Relaxed surfaces of MoB (I41/amd)

Miller indices refer to the conventional cell with roughly a = 3.1 Å, c = 17.0 Å. A slab's termination, or an adsorbate's site, needn't be the most stable one. Unless it was free, the lattice is the bulk crystal's, which may come from another functional.

A (001) slab (8 B and 8 Mo atoms), relaxed in r2SCAN:
16
Lattice="3.1155 0 0 0 3.1155 0 0 0 30.5129" pbc="T T F"
B 0 2.337 7.551
Mo 1.558 0.779 7.957
Mo 0 2.337 9.812
B 1.558 0.779 10.486
B 1.558 2.337 11.538
Mo 0 0.779 12.237
Mo 1.558 2.337 14.037
B 0 0.779 14.744
B 1.558 0.779 15.769
Mo 0 2.337 16.476
Mo 1.558 0.779 18.276
B 0 2.337 18.974
B 0 0.779 20.027
Mo 1.558 2.337 20.701
Mo 0 0.779 22.556
B 1.558 2.337 22.962

A (112) slab (20 B and 20 Mo atoms), relaxed in r2SCAN:
40
Lattice="4.4059 0 0 0 8.7628 0 0 0 23.9161" pbc="T T F"
B 3.874 1.277 7.346
B 2.735 5.659 7.346
Mo 1.665 1.885 7.65
B 1.68 4.294 7.708
Mo 0.538 6.266 7.65
B 0.523 8.675 7.708
Mo 3.86 3.619 7.947
Mo 2.749 8 7.947
B 1.658 0.618 9.43
B 0.545 4.999 9.43
Mo 3.881 1.31 9.656
Mo 2.728 5.691 9.656
Mo 1.666 3.047 9.996
Mo 0.537 7.429 9.996
B 3.866 3.736 10.21
B 2.743 8.118 10.21
B 3.852 0.074 11.568
B 2.757 4.456 11.568
Mo 1.647 0.77 11.726
Mo 0.556 5.151 11.726
Mo 3.85 2.504 12.19
Mo 2.759 6.886 12.19
B 1.649 3.2 12.348
B 0.554 7.581 12.348
B 0.54 3.919 13.706
B 1.663 8.3 13.706
Mo 3.869 0.227 13.92
Mo 2.74 4.608 13.92
Mo 1.678 1.964 14.26
Mo 0.525 6.345 14.26
B 3.861 2.656 14.486
B 2.748 7.037 14.486
Mo 0.546 4.036 15.969
Mo 1.657 8.418 15.969
B 2.726 3.361 16.208
B 3.883 7.743 16.208
Mo 3.868 1.389 16.266
Mo 2.741 5.771 16.266
B 1.671 1.996 16.57
B 0.532 6.378 16.57

A (110) slab (20 B and 20 Mo atoms), relaxed in r2SCAN:
40
Lattice="4.4059 0 0 -2.203 8.4814 0 0 0 24.4933" pbc="T T F"
B 0.527 4.825 7.317
B -1.628 7.897 7.317
Mo 2.754 5.511 7.47
Mo 0.551 7.211 7.47
B 1.63 0.641 8.027
B -0.529 3.599 8.027
Mo 3.851 1.192 8.427
Mo 1.656 3.049 8.427
B 2.765 4.745 9.526
Mo 0.531 5.503 9.537
Mo -1.633 7.219 9.537
B 0.539 7.977 9.526
B 3.857 0.523 10.562
Mo 1.645 1.22 10.574
Mo -0.544 3.021 10.574
B 1.65 3.718 10.562
B 0.552 4.755 11.72
Mo 2.75 5.471 11.71
Mo 0.554 7.251 11.71
B -1.654 7.967 11.72
B 1.654 0.514 12.773
Mo 3.851 1.231 12.783
Mo 1.656 3.01 12.783
B -0.552 3.727 12.773
B 2.756 4.764 13.932
Mo 0.544 5.461 13.919
Mo -1.645 7.262 13.919
B 0.549 7.958 13.932
B 3.867 0.505 14.968
Mo 1.633 1.262 14.956
Mo -0.531 2.979 14.956
B 1.641 3.736 14.968
Mo 2.75 5.432 16.067
Mo 0.555 7.29 16.067
B 0.529 4.882 16.467
B -1.63 7.84 16.467
Mo 3.855 1.271 17.023
Mo 1.652 2.97 17.023
B 1.628 0.585 17.176
B -0.527 3.656 17.176

A (105) slab (20 B and 20 Mo atoms), relaxed in r2SCAN:
40
Lattice="3.1155 0 0 -1.5577 11.5151 0 0 0 25.6026" pbc="T T F"
B 2.337 2.729 7.523
B 0.779 8.001 7.877
B -0.779 8.659 8.018
Mo 0.779 10.261 8.043
Mo 0.779 1.175 8.055
Mo 0.779 3.986 8.503
Mo -0.779 6.43 8.543
B 2.337 2.454 9.236
B 2.337 0.634 9.623
B 0.779 5.901 10.118
Mo 0.779 8.242 10.183
Mo -0.779 10.572 10.251
Mo 0.779 1.922 10.809
Mo 2.337 4.296 10.812
B -0.779 6.659 10.807
B 2.337 0.348 11.461
B 0.779 10.056 11.892
Mo 0.779 6.093 12.444
B 0.779 3.757 12.465
Mo -0.779 8.476 12.504
B 2.337 4.523 13.137
Mo -0.779 11.318 13.099
Mo 2.337 2.186 13.159
B 0.779 9.738 13.711
B 0.779 7.931 14.142
B 0.779 1.62 14.796
Mo 0.779 3.983 14.791
Mo -0.779 6.358 14.793
Mo 2.337 0.037 15.42
Mo -0.779 9.222 15.352
B 2.337 2.378 15.485
B 0.779 7.645 15.98
B 0.779 5.825 16.367
Mo 0.779 1.849 17.059
Mo 2.337 4.294 17.1
Mo -0.779 7.104 17.548
Mo 0.779 9.533 17.559
B -0.779 11.135 17.584
B 2.337 0.278 17.726
B 0.779 5.55 18.08

A (114) slab (24 B and 24 Mo atoms), relaxed in r2SCAN:
48
Lattice="4.4059 0 0 2.203 9.5575 0 0 0 25.8348" pbc="T T F"
B 4.923 3.034 7.395
Mo 1.619 0.995 7.604
B 3.877 1.641 7.704
Mo 2.709 3.568 7.816
B 6.075 7.264 8.289
B 2.741 5.894 8.361
Mo 4.959 5.187 8.48
Mo 3.879 7.819 8.708
B 2.761 1.92 9.27
Mo 6.075 9.421 9.312
B 1.659 0.513 9.737
Mo 4.923 2.564 9.654
B 3.864 6.214 10.231
Mo 2.751 4.167 10.368
Mo 1.686 6.826 10.582
B 4.948 4.791 10.702
B 0.543 0.889 11.171
Mo 3.864 8.408 11.361
Mo 2.754 1.54 11.522
B 6.066 9.05 11.651
B 1.653 5.184 12.176
Mo 4.964 3.143 12.374
Mo 3.861 5.813 12.515
B 2.761 3.771 12.692
B 4.964 9.46 13.144
Mo 6.063 7.418 13.321
Mo 0.558 0.53 13.461
B 3.856 8.046 13.659
B 3.863 4.181 14.183
Mo 2.754 2.133 14.314
Mo 1.661 4.823 14.474
B 4.949 2.784 14.664
B 2.745 8.439 15.133
Mo 3.889 6.404 15.253
Mo 4.954 9.063 15.466
B 1.661 7.017 15.605
B 1.659 3.159 16.098
Mo 0.517 1.109 16.181
Mo 3.872 3.81 16.523
B 2.761 1.752 16.565
Mo 1.676 5.411 17.127
Mo 2.757 8.044 17.355
B 3.872 5.967 17.546
B 4.944 7.337 17.469
Mo 2.709 0.105 18.019
B 3.877 2.032 18.131
Mo 1.62 2.678 18.231
B 0.518 0.639 18.44
